Relaxed structures from a DFT study of the reaction Si-OH + NH3 → Si-NH2 + H2O of one molecule with one Si-OH bond in amorphous SiO2 with one OH group to six Si (modelled as Si36O75H6)

They can include metastable forms, forms that only their symmetry keeps from distorting, and reference structures, such as a clean host or a free molecule. Many lattices were held, and may come from another functional. Learned potentials proposed many of the starting structures, and made any amorphous part.

A cell of the film after the reaction, with the volatile product taken out (7 H, 1 N, 74 O and 36 Si atoms), relaxed in r2SCAN+rVV10:
118
Lattice="12.0737 -0.1073 0.0112 -0.1102 12.2191 0.2477 0.0128 0.2441 11.6212" pbc="T T T"
O 5.727 4.122 0.107
Si -0.004 3.578 0.168
O 7.755 2.505 0.549
Si 11.238 7.527 0.527
O 5.198 8.593 0.49
O 11.887 1.924 0.564
Si 7.206 4.01 0.737
O 2.686 9.283 0.655
O 5.777 0.75 0.844
Si 7.384 0.948 0.784
O 7.79 8.392 0.801
O 10.391 8.769 1.127
O 0.894 4.321 1.318
Si 4.082 9.217 1.464
O 3.539 4.241 1.566
O 3.298 0.684 1.72
H 0.081 5.891 1.685
O 10.319 12.151 1.741
O 11.683 6.628 1.797
Si 8.937 8.755 1.839
Si 4.777 0.05 1.906
Si 11.499 1.066 1.877
O 4.59 10.685 1.917
O 8.012 0.518 2.243
O 7.183 4.46 2.281
O 0.743 0.405 2.377
Si 2.141 4.074 2.362
O 8.597 10.219 2.408
Si 9.122 11.696 2.725
Si 2.168 0.996 2.828
O 3.856 8.298 2.767
O 10.895 2.057 3.013
O 2.036 2.601 3
O 8.929 7.661 3.029
H 0.64 7.876 3.031
O 5.319 0.397 3.385
O 1.99 5.176 3.505
N 1.172 8.552 3.571
H 0.739 9.467 3.579
Si 7.355 3.951 3.804
O 8.856 3.408 4.006
Si 2.785 8.381 4.005
O 6.301 2.765 4.056
O 2.528 0.287 4.22
O 9.716 11.683 4.241
Si 10.313 2.802 4.319
Si 9.518 7.655 4.536
Si 5.736 1.374 4.6
O 11.303 4.02 4.702
O 10.703 6.581 4.663
O 7.049 5.166 4.805
O 3.054 7.057 4.906
O 10.09 9.137 4.855
O 3.151 9.691 4.878
Si 2.302 5.643 5.04
Si 9.616 10.569 5.413
O 6.855 0.631 5.517
O 4.404 1.638 5.491
Si 11.395 5.413 5.529
O 10.213 1.805 5.593
O 8.336 7.326 5.577
O 5.558 10.502 5.571
Si 3.111 0.675 5.674
O 3.259 4.598 5.799
O 0.875 5.814 5.797
O 8.09 10.548 5.913
Si 7.297 6.175 6.038
Si 4.063 10.154 6.103
Si 6.735 11.324 6.298
O 1.935 1.482 6.413
H 2.944 4.057 6.534
O 5.902 6.859 6.464
O 10.532 10.877 6.722
O 3.462 11.546 6.695
O 10.618 5.309 6.944
H 0.379 10.387 7
Si 10.241 1.918 7.211
O 4.25 8.958 7.173
O 7.971 5.37 7.282
Si 5.372 7.868 7.614
O 1.11 10.475 7.629
O 11.784 2.148 7.663
O 9.334 3.153 7.705
Si 1.263 1.849 7.827
Si 9.371 4.767 7.819
O 9.621 0.577 7.876
O 6.572 11.269 7.926
O 6.709 8.668 8.092
Si 9.998 11.253 8.238
O 2.121 3.119 8.365
O 4.642 6.975 8.735
O 8.831 10.251 8.725
O 1.387 0.575 8.802
Si 7.222 10.037 8.777
Si 0.78 11.245 9.017
O 2.413 5.64 9.141
O 11.24 11.113 9.246
O 9.602 5.175 9.353
Si 2.174 4.116 9.632
Si 3.419 6.779 9.75
O 2.668 8.175 9.985
O 1.535 10.536 10.229
O 6.782 9.998 10.349
O 0.741 3.978 10.369
O 6.702 7.354 10.476
O 3.374 3.715 10.659
Si 9.685 5.454 10.925
H 7.15 6.583 10.862
Si 1.841 9.15 10.971
O 8.03 0.31 11.212
O 3.919 6.204 11.192
O 10.266 6.939 11.153
H 7.449 11.738 11.151
O 0.453 8.413 11.328
Si 6.615 8.694 11.353
O 8.187 5.285 11.547
O 10.638 4.41 11.71
Si 4.168 4.686 11.707

A cell of the film after the gas was taken out (6 H, 75 O and 36 Si atoms), relaxed in r2SCAN+rVV10:
117
Lattice="12.0737 -0.1073 0.0112 -0.1102 12.2191 0.2477 0.0128 0.2441 11.6212" pbc="T T T"
O 5.715 4.128 0.176
O 10.608 4.125 0.194
Si 4.141 4.438 0.159
Si -0.011 3.557 0.273
O 7.725 2.497 0.648
Si 11.272 7.558 0.633
O 5.196 8.566 0.58
O 11.893 1.904 0.671
O 2.678 9.27 0.74
Si 7.183 4.004 0.827
O 5.756 0.724 0.919
Si 7.363 0.936 0.871
O 7.799 8.384 0.875
O 10.397 8.783 1.22
O 0.876 4.317 1.423
Si 4.076 9.193 1.546
O 3.524 4.218 1.636
O 3.276 0.634 1.792
H 0.137 5.937 1.795
O 10.293 12.147 1.836
O 11.844 6.726 1.911
Si 8.938 8.751 1.923
Si 4.762 0.022 1.985
Si 11.49 1.043 1.979
O 4.593 10.653 2.011
O 7.985 0.503 2.33
Si 2.136 4.044 2.447
O 7.133 4.457 2.372
O 0.726 0.371 2.471
O 8.578 10.206 2.498
O 3.838 8.261 2.84
Si 9.099 11.685 2.82
Si 2.154 0.956 2.908
H 0.788 7.79 3.049
O 10.9 2.036 3.121
O 2.031 2.565 3.064
O 8.944 7.647 3.105
O 5.3 0.383 3.46
O 2.007 5.132 3.607
O 1.253 8.422 3.63
Si 7.34 3.935 3.887
O 8.854 3.413 4.042
O 6.304 2.735 4.149
Si 2.789 8.301 4.088
O 2.528 0.269 4.304
O 9.679 11.674 4.339
Si 10.293 2.795 4.406
Si 9.523 7.643 4.617
Si 5.73 1.344 4.682
O 10.714 6.572 4.744
O 11.288 4.006 4.806
O 7.044 5.131 4.914
O 3.078 7.003 5.019
O 10.084 9.122 4.953
O 3.103 9.619 4.968
Si 2.306 5.595 5.145
Si 9.598 10.551 5.504
O 6.848 0.582 5.583
O 4.408 1.603 5.587
Si 11.391 5.403 5.624
O 8.336 7.297 5.647
O 5.53 10.458 5.626
O 10.143 1.814 5.687
Si 3.108 0.646 5.759
O 3.232 4.531 5.912
O 0.874 5.799 5.885
O 8.068 10.497 5.997
Si 7.299 6.156 6.131
Si 4.036 10.109 6.17
Si 6.709 11.275 6.364
O 1.942 1.457 6.508
O 5.9 6.837 6.55
H 2.919 4.04 6.684
O 10.504 10.88 6.816
O 3.449 11.504 6.763
O 10.616 5.316 7.041
H 0.367 10.433 7.074
Si 10.217 1.924 7.303
O 4.242 8.928 7.254
O 7.974 5.376 7.391
O 11.774 2.154 7.705
Si 5.365 7.843 7.701
O 1.091 10.507 7.713
O 9.336 3.166 7.831
Si 1.247 1.854 7.902
Si 9.376 4.78 7.931
O 9.612 0.583 7.982
O 6.536 11.233 7.992
O 6.702 8.642 8.181
Si 9.98 11.255 8.335
O 2.092 3.138 8.434
O 4.631 6.949 8.821
O 8.807 10.257 8.818
O 1.347 0.601 8.905
Si 7.2 10.02 8.858
Si 0.763 11.264 9.107
O 2.378 5.65 9.234
O 11.223 11.106 9.343
O 9.616 5.207 9.462
Si 2.152 4.119 9.714
Si 3.402 6.778 9.834
O 2.671 8.186 10.06
O 1.555 10.562 10.303
O 6.76 9.981 10.43
O 0.731 3.965 10.473
O 6.701 7.337 10.562
O 3.368 3.716 10.72
Si 9.688 5.439 11.044
H 7.146 6.565 10.95
Si 1.843 9.168 11.038
H 7.44 11.736 11.231
O 8.018 0.308 11.295
O 3.893 6.203 11.279
O 10.296 6.902 11.33
O 0.434 8.456 11.366
Si 6.613 8.679 11.438
O 8.182 5.274 11.649

A cell of the film with the gas or its products, at a minimum along the reaction's path (9 H, 1 N, 75 O and 36 Si atoms), relaxed in r2SCAN+rVV10:
121
Lattice="11.6697 0.0801 -0.1627 0.0801 11.7104 -0.3259 -0.1618 -0.3244 12.2447" pbc="T T T"
H 10.512 10.162 -0.372
N 10.489 9.145 -0.302
O 9.597 0.155 -0.07
O 8.061 7.013 -0.054
Si 2.131 4.213 -0.029
O 1.383 8.531 0.21
Si 1.833 1.159 0.321
O 0.251 1.19 0.545
Si 5.477 2.593 0.466
O 9.691 2.674 0.61
O 4.975 1.051 0.71
O 7.066 2.684 0.73
H 10.343 8.937 0.685
Si 10.395 1.234 0.871
O 4.701 3.57 1.478
O 2.262 4.669 1.522
Si 8.301 7.029 1.536
O 2.55 0.675 1.689
Si 1.295 8.563 1.812
O 9.701 6.29 1.919
O 4.512 10.598 1.883
Si 4.131 0.444 1.985
O 8.476 8.549 2.119
O 7.007 6.327 2.228
O 0.344 9.832 2.203
Si 3.658 4.472 2.331
O 0.609 7.157 2.302
O 10.321 0.839 2.431
O 2.735 8.733 2.541
O 4.37 5.881 2.597
O 5.327 8.297 2.773
Si 10.947 6.729 2.887
Si 4.158 9.396 2.915
Si 5.657 6.737 3.029
H 0.355 10.222 3.087
O 4.541 1.288 3.277
Si 9.029 8.769 3.645
O 3.339 3.673 3.689
O 11.265 5.459 3.819
O 10.436 7.986 3.792
Si 10.6 1.312 3.953
O 10.945 2.887 3.957
O 9.204 10.317 3.994
Si 3.871 2.295 4.339
O 4.153 9.966 4.439
O 5.926 6.485 4.609
O 0.218 0.414 4.713
Si 10.668 4.276 4.721
O 8.002 8.086 4.662
O 6.992 11.569 4.653
O 9.315 1.063 4.901
O 2.601 1.574 4.996
Si 8.555 11.437 4.977
O 9.077 4.43 5.068
O 5.08 2.608 5.336
H 6.215 0.038 5.627
Si 6.975 7.269 5.567
Si 1.473 0.69 5.71
O 2.179 10.966 5.819
Si 3.717 10.444 5.917
O 11.443 4.292 6.147
Si 8.267 4.682 6.462
O 7.73 6.199 6.499
O 6.241 8.351 6.481
O 8.8 11.041 6.537
Si 5.459 3.338 6.71
O 7.04 3.669 6.679
O 4.563 -0.005 6.753
O 4.537 4.669 6.811
O 1.034 1.536 7.01
O 3.913 9.291 7.033
O 11.102 10.203 7.558
O 9.325 4.534 7.695
Si 10.954 4.537 7.67
Si 5.156 8.445 7.663
Si 9.897 11.273 7.698
O 10.357 1.081 7.83
O 5.158 2.28 7.899
O 1.075 8 7.854
Si 4.018 5.523 8.088
O 2.412 5.672 8.134
O 4.647 6.996 8.105
Si 4.724 0.765 8.204
Si 0.104 1.689 8.315
O 11.492 5.896 8.288
O 11.528 3.313 8.573
Si 0.562 9.344 8.603
Si 1.22 6.614 8.713
O 1.846 10.321 8.761
O 5.902 9.139 8.909
O 5.876 0.04 9.065
O 3.346 0.703 9.051
H 8.347 5.793 9.171
O 9.289 11.177 9.184
O 4.583 4.638 9.304
O 0.81 1.019 9.591
O 7.527 5.99 9.645
Si 2.08 0.014 9.784
Si 5.953 10.491 9.782
O -0.064 8.987 10.047
O 1.375 6.961 10.266
O 4.64 10.424 10.703
O 7.282 10.704 10.695
Si 8.48 -0.03 10.848
O 8.114 1.556 10.777
H 0.293 3.707 10.755
Si 4.64 4.346 10.866
O 5.022 2.782 11.191
Si 7.369 5.533 11.18
H 11.299 5.732 11.22
Si 0.191 7.805 11.217
O 10.853 6.596 11.267
O 2.148 -0.159 11.388
O 3.169 4.645 11.446
H 4.568 11.115 11.378
O 8.183 4.146 11.454
O 5.792 5.287 11.512
H 9.482 8.499 11.463
O 0.509 4.182 11.577
Si 8.178 2.641 12.002
O 2.217 2.291 12.136

A cell of the film with the gas or its products, at a minimum along the reaction's path (9 H, 1 N, 75 O and 36 Si atoms), relaxed in r2SCAN+rVV10:
121
Lattice="11.6697 0.0801 -0.1627 0.0801 11.7104 -0.3259 -0.1618 -0.3244 12.2447" pbc="T T T"
H 8.864 9.26 -0.356
O 9.607 11.645 -0.227
O 8.121 6.721 -0.104
O 2.099 2.755 0.009
Si 2.04 4.348 0.217
O 1.787 8.528 0.239
O 0.205 0.981 0.322
Si 1.781 1.2 0.257
O 9.704 2.544 0.5
Si 5.441 2.553 0.528
O 7.039 2.617 0.677
O 4.922 1.045 0.829
Si 10.395 1.089 0.801
Si 8.366 6.923 1.473
O 2.458 0.647 1.616
O 4.739 3.526 1.612
O 2.319 4.673 1.773
O 9.784 6.21 1.848
Si 1.403 8.586 1.823
O 4.413 10.59 1.923
Si 4.018 0.434 2.03
O 8.549 8.482 1.96
O 0.418 9.851 2.042
O 0.635 7.193 2.183
O 7.082 6.313 2.265
O 10.505 0.876 2.397
Si 3.748 4.449 2.495
O 4.461 5.866 2.67
O 5.363 8.303 2.673
O 2.74 8.72 2.732
Si 11.008 6.727 2.808
H 0.532 10.468 2.779
Si 5.727 6.772 3.036
Si 4.2 9.38 2.97
O 4.269 1.193 3.418
Si 9.071 8.799 3.489
O 11.408 5.473 3.727
O 10.434 7.95 3.716
O 9.297 10.35 3.802
Si 10.864 1.312 3.898
O 3.437 3.702 3.884
O 11.206 2.889 3.957
O 0.536 0.402 4.52
Si 3.889 2.293 4.523
O 7.981 8.253 4.535
O 4.337 9.902 4.505
O 5.949 6.625 4.635
Si 10.856 4.292 4.661
O 7.141 0.053 4.899
O 9.65 1.016 4.926
Si 8.765 11.445 4.889
O 9.252 4.383 4.977
O 2.677 1.748 5.435
O 5.237 2.539 5.361
Si 7.08 7.375 5.52
H 6.454 0.139 5.573
Si 1.548 0.648 5.779
O 2.338 10.947 5.83
Si 3.869 10.403 5.97
O 11.6 4.425 6.094
Si 8.42 4.727 6.333
O 7.929 6.252 6.291
O 8.954 10.932 6.42
O 7.208 3.709 6.602
O 6.438 8.368 6.592
Si 5.655 3.293 6.717
O 4.705 -0.046 6.817
O 4.72 4.608 6.875
O 0.685 1.243 6.994
O 4.045 9.228 7.076
Si 11.062 4.587 7.611
O 9.436 4.661 7.607
Si 5.306 8.414 7.736
O 11.062 10.258 7.84
Si 9.734 11.208 7.812
O 5.429 2.232 7.925
O 2.531 5.822 7.856
O 1.084 8.121 7.925
O 10.105 1.062 8.134
Si 4.109 5.509 8.07
Si 4.738 0.806 8.229
O 4.85 6.931 8.159
Si -0.098 1.632 8.347
O 11.502 3.292 8.445
O -0.021 5.823 8.466
Si 1.359 6.657 8.582
Si 0.66 9.479 8.706
O 1.929 10.482 8.695
O 3.228 0.988 8.816
O 5.983 9.131 9.005
H 8.28 5.489 9.073
O 8.853 10.916 9.104
O 5.548 0.005 9.343
O 4.32 4.596 9.377
O 0.716 1.068 9.615
O 7.536 5.827 9.596
Si 2.086 0.225 9.667
Si 5.692 10.403 9.976
O 1.7 6.905 10.155
H 8.314 8.609 10.323
O 0.322 9.121 10.27
H 9.859 8.993 10.736
O 4.317 9.991 10.699
Si 8.438 11.153 10.695
O 8.091 1.145 10.845
Si 4.49 4.317 10.941
N 8.88 9.215 10.922
O 6.884 10.693 11.006
Si 7.35 5.289 11.11
H 3.749 10.64 11.138
O 8.115 3.857 11.25
Si 0.786 7.82 11.155
O 2.343 0.089 11.269
O 4.817 2.75 11.29
O 11.066 7.165 11.39
O 5.764 5.176 11.472
O 3.079 4.719 11.632
H 11.193 6.249 11.703
Si 8.144 2.359 11.89
H 11.36 3.983 11.881
O 0.403 4.559 12.016

A cell of the film with the gas or its products, at a minimum along the reaction's path (9 H, 1 N, 75 O and 36 Si atoms), relaxed in r2SCAN+rVV10:
121
Lattice="11.6697 0.0801 -0.1627 0.0801 11.7104 -0.3259 -0.1618 -0.3244 12.2447" pbc="T T T"
O 9.553 11.699 -0.326
Si 8.169 2.844 -0.137
O 0.482 5.096 -0.102
O 7.914 6.978 -0.053
H 10.663 7.377 -0.032
O 1.981 2.909 0.182
O 1.722 8.438 0.204
O 0.086 1.118 0.3
Si 1.666 1.342 0.316
Si 1.942 4.511 0.305
H 11.42 4.976 0.337
Si 5.296 2.616 0.609
O 9.543 2.543 0.685
O 4.721 1.109 0.845
Si 10.311 1.103 0.831
O 6.888 2.544 0.817
Si 8.258 7.127 1.511
O 2.272 0.752 1.705
O 4.627 3.597 1.69
O 2.285 4.892 1.837
O 9.707 6.395 1.758
Si 1.351 8.622 1.778
O 0.415 9.934 1.93
O 4.251 10.646 1.901
Si 3.831 0.491 2.068
O 8.484 8.654 2.061
O 0.518 7.293 2.196
O 10.449 0.753 2.397
O 7.06 6.444 2.38
Si 3.67 4.547 2.584
O 5.285 8.375 2.657
O 2.665 8.73 2.72
H 0.524 10.561 2.658
O 4.463 5.905 2.829
Si 10.903 6.81 2.809
Si 4.106 9.431 2.957
Si 5.686 6.883 3.13
O 4.173 1.236 3.436
O 11.32 5.48 3.587
Si 9.031 8.923 3.585
O 11.156 2.902 3.733
O 10.321 7.957 3.798
Si 10.844 1.323 3.853
O 3.295 3.741 3.922
O 9.395 10.44 3.943
O 0.521 0.444 4.507
Si 3.81 2.344 4.54
Si 10.79 4.272 4.504
O 4.263 9.969 4.481
O 7.886 8.501 4.624
O 5.891 6.828 4.735
O 9.184 4.389 4.791
O 9.66 1.138 4.942
O 7.19 0.108 5.012
Si 8.823 11.555 4.993
O 5.184 2.593 5.318
O 2.644 1.777 5.485
Si 7.091 7.505 5.588
H 6.478 0.114 5.665
Si 1.508 0.679 5.787
O 11.556 4.339 5.92
O 2.293 10.979 5.855
Si 3.829 10.441 5.967
O 8.041 6.344 6.145
Si 8.407 4.779 6.175
O 7.12 3.872 6.442
O 9.057 11.142 6.548
Si 5.625 3.348 6.665
O 4.677 -0.015 6.805
O 6.509 8.397 6.778
O 4.585 4.568 6.899
O 0.633 1.296 6.974
O 4.041 9.231 7.024
O 9.426 4.574 7.404
Si 11.036 4.679 7.43
O 11.557 6.144 7.821
Si 5.239 8.402 7.767
O 11.226 10.438 7.837
O 5.573 2.245 7.855
O 2.455 5.844 7.948
Si 9.91 11.384 7.9
O 1.243 8.287 7.956
Si 4.026 5.496 8.097
O 4.784 6.907 8.11
Si 4.906 0.821 8.207
O 10.236 1.244 8.332
Si 0.032 1.83 8.369
O -0.03 3.428 8.523
Si 1.244 6.754 8.507
Si 0.82 9.652 8.721
O 2.077 10.666 8.725
O 3.518 1.044 9.013
O 5.897 -0.041 9.137
O 5.742 9.068 9.134
O 9.087 11.041 9.241
O 4.286 4.611 9.414
H 8.296 5.495 9.406
O 0.974 1.347 9.569
O 7.378 5.715 9.676
Si 2.251 0.379 9.763
Si 5.833 10.467 9.911
O 10.017 5.302 9.995
O 1.284 6.853 10.132
O 0.461 9.323 10.271
H 10.648 4.694 10.405
H 10.259 6.186 10.367
O 4.481 10.54 10.766
Si 8.345 -0.15 10.946
O 7.979 1.445 10.875
O 7.134 10.621 10.861
Si 4.384 4.404 10.993
Si 0.61 7.952 11.14
Si 7.182 5.442 11.25
H 9.984 8.364 11.329
O 2.286 0.261 11.372
O 4.748 2.847 11.372
N 10.674 7.621 11.39
H 4.415 11.227 11.447
O 2.944 4.798 11.616
O 5.586 5.321 11.581
O 7.937 4.057 11.672

A cell of the film after the reaction, with the volatile product taken out (7 H, 1 N, 74 O and 36 Si atoms), relaxed in r2SCAN+rVV10:
118
Lattice="11.6697 0.0801 -0.1627 0.0801 11.7104 -0.3259 -0.1618 -0.3244 12.2447" pbc="T T T"
O 9.586 11.739 -0.301
Si 8.259 2.908 -0.188
H 10.675 6.96 -0.221
O 0.577 5.205 -0.146
O 7.998 6.995 -0.08
O 1.989 2.943 -0.014
Si 1.988 4.536 0.244
O 1.619 8.512 0.238
Si 1.707 1.398 0.324
O 0.14 1.126 0.417
Si 5.367 2.652 0.577
O 9.593 2.584 0.672
O 4.861 1.119 0.834
O 6.961 2.718 0.772
Si 10.333 1.142 0.875
Si 8.262 7.135 1.505
O 4.636 3.602 1.647
O 2.395 0.948 1.726
O 2.241 4.79 1.82
O 9.666 6.368 1.829
Si 1.288 8.638 1.822
O 4.233 10.694 1.908
O 0.339 9.934 2.035
Si 3.934 0.561 2.064
O 8.473 8.656 2.071
O 0.526 7.267 2.243
O 6.997 6.471 2.287
O 10.392 0.818 2.453
Si 3.663 4.542 2.538
O 4.404 5.943 2.73
O 5.249 8.412 2.683
O 2.632 8.779 2.723
Si 10.892 6.789 2.829
H 0.424 10.496 2.817
Si 4.07 9.476 2.963
Si 5.642 6.894 3.072
O 4.34 1.285 3.428
Si 9.025 8.899 3.595
O 11.283 5.483 3.669
O 10.335 7.966 3.806
Si 10.794 1.327 3.927
O 11.145 2.902 3.894
O 3.37 3.763 3.913
O 9.347 10.422 3.969
Si 3.869 2.358 4.526
O 4.22 10.014 4.493
O 0.464 0.423 4.562
Si 10.776 4.294 4.611
O 7.894 8.414 4.626
O 5.882 6.758 4.671
O 7.127 0.067 5.015
O 9.603 1.112 5.002
O 9.178 4.374 4.951
Si 8.758 11.524 5.017
O 2.655 1.749 5.382
O 5.195 2.614 5.385
Si 7.037 7.455 5.568
H 6.417 0.137 5.667
Si 1.505 0.703 5.788
O 2.269 11.01 5.908
O 11.546 4.426 6.032
Si 3.806 10.472 5.987
O 7.937 6.31 6.242
Si 8.381 4.771 6.313
O 7.137 3.812 6.613
O 8.966 11.085 6.571
Si 5.601 3.364 6.74
O 6.416 8.382 6.708
O 4.667 0.006 6.83
O 4.613 4.638 6.907
O 0.696 1.395 6.986
O 4.002 9.269 7.055
Si 11.03 4.658 7.546
O 9.405 4.655 7.574
Si 5.212 8.435 7.769
O 11.188 10.408 7.802
O 5.449 2.285 7.938
O 2.424 5.824 7.944
Si 9.868 11.347 7.886
O 1.15 8.223 7.96
Si 4.008 5.531 8.109
O 11.525 6.054 8.146
O 10.204 1.207 8.238
O 4.724 6.962 8.171
Si 4.846 0.825 8.25
Si 0.007 1.779 8.386
O -0.091 3.371 8.622
Si 1.256 6.732 8.596
Si 0.727 9.584 8.742
O 2.016 10.555 8.81
O 3.431 0.966 9.026
O 5.81 9.113 9.093
O 5.868 0.009 9.183
H 8.296 5.579 9.154
O 9.101 11.041 9.266
O 4.28 4.633 9.412
O 0.884 1.217 9.6
O 7.507 5.872 9.633
Si 2.191 0.285 9.805
Si 5.854 10.485 9.925
O 1.436 6.895 10.2
O 0.285 9.232 10.264
O 4.494 10.482 10.775
O 8.022 1.464 10.868
O 7.146 10.657 10.882
Si 8.375 -0.133 10.973
Si 4.469 4.415 10.982
H 9.855 7.91 11.14
H 0.152 4.934 11.172
Si 7.309 5.479 11.186
Si 0.546 7.894 11.169
O 4.806 2.847 11.329
N 10.681 7.362 11.34
O 2.278 0.211 11.415
O 8.117 4.095 11.497
O 5.724 5.3 11.5
H 4.401 11.167 11.453
O 3.094 4.844 11.701

A cell of the film after the reaction, with the volatile product taken out (7 H, 1 N, 74 O and 36 Si atoms), relaxed in r2SCAN+rVV10:
118
Lattice="11.6697 0.0801 -0.1627 0.0801 11.7104 -0.3259 -0.1618 -0.3244 12.2447" pbc="T T T"
O 9.6 11.749 -0.296
O 8.008 6.975 -0.056
H 10.495 7.784 -0.098
O 2.087 2.9 0.01
Si 1.953 4.502 0.206
O 1.568 8.632 0.248
Si 1.716 1.374 0.321
O 0.139 1.16 0.414
Si 5.352 2.664 0.564
O 9.576 2.599 0.666
O 4.83 1.135 0.816
O 6.949 2.692 0.753
Si 10.335 1.171 0.872
Si 8.251 7.106 1.532
O 4.652 3.626 1.643
O 2.377 0.873 1.722
O 2.234 4.799 1.783
Si 1.272 8.679 1.848
O 9.655 6.348 1.871
O 4.271 10.688 1.904
Si 3.93 0.55 2.054
O 8.481 8.634 2.075
O 0.302 9.942 2.121
O 0.501 7.287 2.19
O 6.98 6.45 2.302
O 10.398 0.865 2.455
Si 3.644 4.549 2.515
O 4.377 5.951 2.743
O 5.251 8.406 2.695
O 2.635 8.794 2.715
Si 10.901 6.791 2.834
H 0.427 10.541 2.872
Si 4.082 9.48 2.964
Si 5.626 6.884 3.087
O 4.331 1.289 3.412
Si 9.034 8.892 3.599
O 11.324 5.502 3.685
O 10.361 7.981 3.807
Si 10.792 1.353 3.937
O 3.351 3.761 3.888
O 11.153 2.926 3.952
O 9.33 10.421 3.965
Si 3.867 2.366 4.508
O 4.217 10.02 4.491
O 0.461 0.435 4.558
Si 10.798 4.333 4.646
O 7.915 8.381 4.626
O 5.874 6.756 4.685
O 7.116 0.073 5.009
O 9.593 1.114 4.999
O 9.197 4.425 4.974
Si 8.746 11.528 5.011
O 2.663 1.754 5.377
O 5.198 2.627 5.36
Si 7.029 7.458 5.577
H 6.407 0.136 5.663
Si 1.505 0.715 5.783
O 2.263 11.017 5.899
Si 3.798 10.477 5.985
O 11.551 4.501 6.071
Si 8.383 4.788 6.335
O 7.904 6.317 6.287
O 7.151 3.804 6.612
O 8.948 11.088 6.566
Si 5.609 3.362 6.723
O 6.407 8.419 6.688
O 4.662 0.006 6.832
O 4.628 4.642 6.892
O 0.699 1.412 6.976
O 3.987 9.27 7.05
O 9.402 4.684 7.606
Si 11.032 4.683 7.593
Si 5.208 8.448 7.758
O 11.192 10.417 7.752
O 5.445 2.285 7.921
O 2.434 5.832 7.907
O 1.14 8.223 7.912
Si 9.869 11.351 7.868
Si 4.019 5.536 8.09
O 4.738 6.967 8.147
Si 4.845 0.828 8.25
O 10.2 1.21 8.216
O 11.537 6.067 8.229
Si 0.004 1.784 8.38
O 11.573 3.447 8.457
Si 1.288 6.746 8.578
Si 0.73 9.592 8.687
O 2.025 10.55 8.776
O 3.435 0.964 9.034
H 8.244 5.444 9.135
O 5.801 9.12 9.085
O 5.877 0.017 9.179
O 9.136 11.033 9.264
O 4.283 4.65 9.4
O 0.878 1.2 9.585
O 7.583 5.922 9.658
Si 2.187 0.275 9.795
Si 5.867 10.491 9.919
O 1.545 6.98 10.167
O 0.279 9.242 10.214
H 10.239 6.974 10.583
O 4.515 10.495 10.782
O 8.033 1.452 10.851
O 7.169 10.648 10.866
Si 8.398 -0.141 10.967
Si 4.449 4.439 10.976
Si 0.631 7.939 11.129
Si 7.301 5.484 11.188
O 4.806 2.874 11.319
O 2.251 0.164 11.403
N 10.882 7.133 11.358
O 8.075 4.079 11.471
O 5.709 5.334 11.482
H 4.425 11.189 11.452
O 3.067 4.853 11.684
H -0.071 5.504 11.882
Si 8.083 2.573 12.039
O 0.35 4.606 11.952

A cell of the film with the gas or its products, at a minimum along the reaction's path (9 H, 1 N, 75 O and 36 Si atoms), relaxed in r2SCAN+rVV10:
121
Lattice="11.7475 0.0264 -0.0917 0.0264 11.8436 -0.0586 -0.0916 -0.0584 12.0127" pbc="T T T"
Si 2.775 6.481 0.132
Si 5.563 10.486 0.154
O 9.099 10.838 0.357
Si 10.009 7.516 0.462
O 1.937 7.83 0.46
O 0.527 10.036 0.488
O 1.97 5.159 0.56
O 9.61 5.98 0.676
Si 9.502 0.507 0.762
O 4.219 6.692 0.841
O 11.119 0.516 0.94
Si 10.005 4.433 0.93
O 4.9 9.312 1.038
O 5.981 11.782 1.027
Si 2.691 1.579 1.177
O 1.957 0.176 1.486
Si 0.542 11.304 1.486
O 11.445 4.369 1.647
O 1.779 2.788 1.714
O 8.892 3.693 1.847
Si 1.304 4.316 1.757
Si 4.729 7.899 1.799
O 10.523 8.155 1.852
O 4.098 1.601 1.977
Si 5.59 1.046 2.212
O 8.909 1.042 2.175
O 6.641 2.273 2.213
O 6.159 7.51 2.458
Si 8.207 2.437 2.629
O 3.581 8.084 2.933
O 7.408 9.848 2.871
O 0.308 10.836 3.013
O 1.821 5.046 3.099
H 6.914 10.634 3.15
Si 10.174 7.831 3.393
Si 7.151 8.36 3.429
O 5.713 0.238 3.631
O 8.585 7.65 3.564
O 10.853 6.418 3.782
O 8.356 2.636 4.236
Si 3.274 8.84 4.316
O 10.8 9.005 4.295
Si 0.321 9.984 4.379
O 4.135 10.192 4.371
O 1.701 9.105 4.489
Si 2.045 4.629 4.629
O 2.259 3.016 4.713
O 7.423 4.991 4.709
Si 4.838 11.566 4.818
O 4.969 2.863 4.932
H 5.161 3.81 4.933
O 6.466 8.372 4.896
O 3.595 0.733 5.193
O 3.394 5.261 5.25
Si 10.988 5.658 5.192
Si 8.454 3.875 5.279
O 10.009 4.376 5.26
H 6.999 5.612 5.324
Si 3.536 2.322 5.443
H 3.468 6.226 5.395
O 0.748 5.087 5.477
O 3.906 7.874 5.503
O 0.15 10.953 5.657
Si 5.457 7.919 6.052
O 5.82 11.325 6.079
O 10.645 6.715 6.362
O 5.92 6.441 6.553
H 11.314 3.337 6.682
O 8.101 3.579 6.845
H 1.164 2.882 6.932
O 3.206 2.547 7.022
O 5.549 8.968 7.254
Si 0.062 10.744 7.267
O 10.25 1.646 7.402
N 0.311 3.122 7.449
Si 6.183 10.454 7.401
H 9.537 1.04 7.636
O 5.152 4.14 7.624
O 1.112 9.563 7.594
O 7.775 10.284 7.56
O 10.342 10.262 7.639
Si 5.774 5.593 7.948
Si 10.162 6.752 7.903
H 0.554 3.97 7.967
O 9.052 7.949 8.048
O 0.487 0.206 8.133
Si 3.727 3.583 8.137
Si 8.371 4.253 8.304
O 2.715 4.857 8.291
O 9.658 5.24 8.255
O 2.368 7.435 8.269
Si 9.042 9.572 8.28
Si 11.611 1.699 8.469
O 7.18 5.313 8.649
O 5.535 11.145 8.706
O 11.434 7.039 8.843
Si 1.986 8.921 8.764
O 4.758 6.417 8.884
O 3.402 9.665 8.946
Si 3.14 6.252 9.008
O 3.143 0.384 9.323
O 1.264 2.179 9.46
O 8.484 3.135 9.467
Si 4.128 10.98 9.504
O 3.821 2.869 9.57
O 10.7 1.726 9.846
H 11.269 7.179 9.795
O 8.961 9.879 9.87
Si 2.69 1.768 10.017
O 1.222 8.999 10.191
Si 9.51 2.493 10.565
O 2.82 6.275 10.564
O 4.367 10.867 11.09
O 6.746 9.899 11.335
O 11.158 7.723 11.439
Si 8.34 9.72 11.355
O 10.043 3.714 11.481
O 8.846 1.415 11.59
O 2.821 1.68 11.616
Si 0.749 8.647 11.681
O 8.63 8.224 11.9
